Relaxed structures: In0.125Al0.875N/In0.125Al0.75Ga0.125N on In0.125Al0.75Ga0.125N(0001)

Each layer is strained to the substrate's lattice, and an alloy is one quasirandom cell.

A superlattice of the two layers (Al37Ga3In8N48), relaxed in r2SCAN:
96
Lattice="6.334 0 0 -3.167 5.4854 0 0 0 30.4777" pbc="T T T"
N 1.735 0.812 0.557
N 4.598 0.811 0.561
N 3.165 3.646 0.605
N 0 3.788 0.857
Al 3.166 1.806 1.235
In 0 1.744 1.251
Al -1.616 4.584 1.274
Al 1.615 4.583 1.276
N -1.732 4.667 3.148
N 1.732 4.667 3.15
N 3.167 1.83 3.193
N 0 1.688 3.365
In 0 3.706 3.818
Al 3.167 3.67 3.801
Al 1.59 0.908 3.854
Al 4.744 0.908 3.854
N 3.167 3.656 5.711
N 1.596 0.901 5.755
N 4.738 0.901 5.755
N 0 3.658 5.946
Al 3.167 1.832 6.318
Al 0 1.806 6.354
Al -1.602 4.571 6.363
Al 1.603 4.571 6.363
N 3.167 1.843 8.198
N -1.607 4.574 8.237
N 1.607 4.574 8.236
N 0 1.817 8.258
Al 1.605 0.911 8.787
Al 4.729 0.911 8.787
Al 0 3.679 8.77
Al 3.167 3.652 8.817
N 1.716 0.858 10.651
N 4.619 0.858 10.651
N 3.167 3.65 10.709
N 0 3.805 10.663
In 0 1.825 11.332
Al 3.167 1.829 11.307
Al -1.591 4.589 11.267
Al 1.592 4.589 11.268
N 3.168 1.842 13.233
N -1.709 4.649 13.154
N 1.71 4.649 13.154
N 0.001 1.703 13.454
Al 3.168 3.677 13.827
Al 1.616 0.894 13.861
Al 4.719 0.894 13.861
In 0 3.731 13.938
N 1.71 0.793 15.733
N 4.626 0.793 15.733
N 3.169 3.687 15.78
N 0.001 3.785 16.064
In 0.001 1.741 16.458
Ga 3.168 1.815 16.456
Al -1.614 4.583 16.478
Al 1.617 4.583 16.476
N -1.731 4.671 18.358
N 1.735 4.671 18.355
N 3.168 1.833 18.47
N 0.002 1.689 18.576
In 0.003 3.709 19.028
Al 3.168 3.682 19.029
Al 1.585 0.907 19.084
Al 4.752 0.906 19.081
N 3.166 3.664 20.937
N 1.594 0.904 20.988
N 4.741 0.901 20.981
N 0.003 3.663 21.156
Al 3.17 1.838 21.538
Al -0.003 1.814 21.578
Al -1.599 4.57 21.588
Al 1.6 4.573 21.593
N 3.202 1.868 23.422
N -0.036 1.845 23.478
N -1.604 4.534 23.458
N 1.601 4.574 23.472
Ga 1.602 0.916 24.028
Al 4.731 0.911 24.022
Al -0.001 3.681 24.023
Al 3.165 3.66 24.056
N 1.68 0.836 25.948
N 4.647 0.835 25.886
N -0.003 3.802 25.929
N 3.165 3.693 25.951
Al 1.589 4.587 26.539
In -0.013 1.826 26.615
Ga 3.172 1.836 26.594
Al -1.594 4.578 26.551
N -1.712 4.64 28.443
N 1.712 4.646 28.435
N 3.17 1.839 28.572
N -0.002 1.692 28.743
Al 3.166 3.675 29.13
Al 1.614 0.885 29.159
Al 4.72 0.886 29.165
In 0.002 3.722 29.213

A superlattice of the two layers (Al40Ga2In6N48), relaxed in r2SCAN:
96
Lattice="6.334 0 0 -3.167 5.4854 0 0 0 30.4777" pbc="T T T"
N 0 1.655 0.612
N -1.724 4.64 0.632
N 1.723 4.64 0.634
N 3.166 1.823 0.668
Al 1.572 0.902 1.271
Al 4.761 0.902 1.271
In -0.001 3.641 1.26
Al 3.167 3.658 1.278
N 1.579 0.912 3.194
N 4.755 0.912 3.194
N 3.167 3.654 3.186
N 0 3.651 3.398
Al 0 1.809 3.842
Al 3.167 1.829 3.77
Al -1.603 4.574 3.82
Al 1.602 4.574 3.82
N 0 1.817 5.749
N 3.167 1.838 5.667
N -1.604 4.575 5.708
N 1.604 4.575 5.708
Al 1.608 0.909 6.275
Al 4.725 0.908 6.275
Al 0 3.682 6.261
Al 3.167 3.651 6.297
N 1.719 0.855 8.147
N 4.615 0.855 8.147
N 3.167 3.649 8.212
N 0 3.807 8.166
In 0 1.82 8.824
Al 3.167 1.822 8.821
Al -1.59 4.591 8.784
Al 1.59 4.591 8.784
N -1.707 4.655 10.687
N 1.707 4.655 10.688
N 3.167 1.829 10.767
N 0 1.696 10.941
Al 1.598 0.903 11.413
Al 4.736 0.903 11.413
Al 3.167 3.671 11.351
In 0 3.708 11.453
N 1.607 0.897 13.325
N 4.728 0.897 13.325
N 3.168 3.648 13.289
N 0 3.653 13.588
Al 0.001 1.77 13.933
Al 3.168 1.823 13.936
Al -1.621 4.582 13.967
Al 1.623 4.582 13.965
N 0.001 1.657 15.816
N -1.723 4.645 15.837
N 1.726 4.644 15.834
N 3.168 1.826 15.877
Al 1.573 0.905 16.481
Al 4.763 0.904 16.477
In 0.002 3.644 16.458
Al 3.167 3.662 16.484
N 1.58 0.916 18.406
N 4.756 0.914 18.399
N 3.166 3.66 18.391
N 0.003 3.657 18.594
Al -0.002 1.817 19.044
Al 3.171 1.836 18.977
Al -1.6 4.575 19.023
Al 1.602 4.578 19.03
N -0.035 1.846 20.947
N 3.204 1.865 20.874
N -1.601 4.538 20.908
N 1.601 4.578 20.924
Ga 1.607 0.915 21.498
Al 4.73 0.911 21.491
Al 0 3.687 21.49
Al 3.166 3.661 21.519
N 1.685 0.836 23.425
N 4.647 0.835 23.362
N 3.166 3.693 23.435
N -0.002 3.809 23.407
Al -1.591 4.582 24.046
Al 1.588 4.591 24.033
In -0.01 1.829 24.087
Ga 3.174 1.831 24.092
N 1.707 4.653 25.945
N -1.706 4.648 25.954
N 3.17 1.83 26.094
N -0.001 1.694 26.205
Al 3.166 3.677 26.63
Al 1.593 0.896 26.686
Al 4.743 0.897 26.691
In 0.003 3.706 26.723
N 1.602 0.892 28.598
N 4.731 0.891 28.602
N 3.165 3.65 28.566
N 0 3.65 28.86
Al 0 1.768 29.208
Al 3.166 1.82 29.203
Al -1.622 4.58 29.24
Al 1.621 4.579 29.243
